Relaxed structures: Pa-3 RuTe2(110) on F-43m GaP(110)

1 cell of RuTe2(110) on 3 of GaP(110), with [001] along [1-1-2]; the film is strained by +3.7% and +3.7% in the plane and −1.9% along its normal. The learned potential PET-MAD placed the film on the substrate, for up to three pairs of terminations. DFT then relaxed up to 6 Å on each side of the interface, with the rest of the substrate held and the rest of the film rigid, and the same atoms of each slab alone.

The strained slab of Pa-3 RuTe2(110) alone (20 Ru and 40 Te atoms), relaxed in r2SCAN+rVV10:
60
Lattice="3.8427 5.4344 0 -7.6854 5.4344 0 0 0 35.84" pbc="T T F"
Te 1.265 2.183 6.927
Te -0.442 5.888 7.922
Te 2.458 6.045 7.885
Ru -0.734 3.296 8.109
Ru -4.732 6.185 8.134
Te -3.306 3.954 8.941
Te -3.249 8.155 8.906
Ru 3.02 4.701 10.119
Ru -0.893 7.379 10.09
Te 0.651 3.359 10.203
Te -6.15 6.037 10.192
Te -2.318 5.367 11.238
Te 1.545 6.738 11.199
Ru -0.868 3.342 12.347
Te -1.336 8.772 12.325
Ru -4.697 6.036 12.37
Te -4.211 8.737 12.356
Te 0.571 1.289 13.446
Te 0.574 5.358 13.481
Te -2.332 3.319 14.569
Ru 2.982 4.692 14.577
Te -3.245 6.063 14.581
Ru -0.866 7.41 14.575
Te 1.544 2.665 15.71
Te -2.298 9.459 15.669
Ru -0.869 3.336 16.802
Ru -4.708 6.05 16.804
Te -0.387 6.028 16.807
Te 2.493 6.075 16.795
Te -3.272 4.006 17.898
Te -3.269 8.075 17.933
Te 0.597 3.345 19.033
Ru 2.977 4.693 19.027
Te -6.175 6.037 19.02
Ru -0.861 7.409 19.029
Te 1.545 6.742 20.121
Te -2.299 5.382 20.162
Te -1.35 8.793 21.247
Ru -0.865 3.333 21.255
Ru -4.712 6.053 21.253
Te -4.229 8.745 21.259
Te 0.571 1.289 22.349
Te 0.574 5.358 22.385
Te -2.332 3.319 23.472
Ru 2.982 4.692 23.481
Te -3.245 6.063 23.485
Ru -0.866 7.41 23.479
Te 1.561 2.661 24.636
Te -2.294 9.441 24.603
Te -0.395 6.01 25.648
Te 2.509 6.115 25.636
Ru -0.878 3.351 25.71
Ru -4.708 6.009 25.723
Te -3.231 4.037 26.887
Te -3.272 8.011 26.943
Ru 2.91 4.773 27.739
Ru -0.711 7.428 27.694
Te -6.28 5.955 27.919
Te 0.607 3.273 27.961
Te 1.183 6.298 28.956
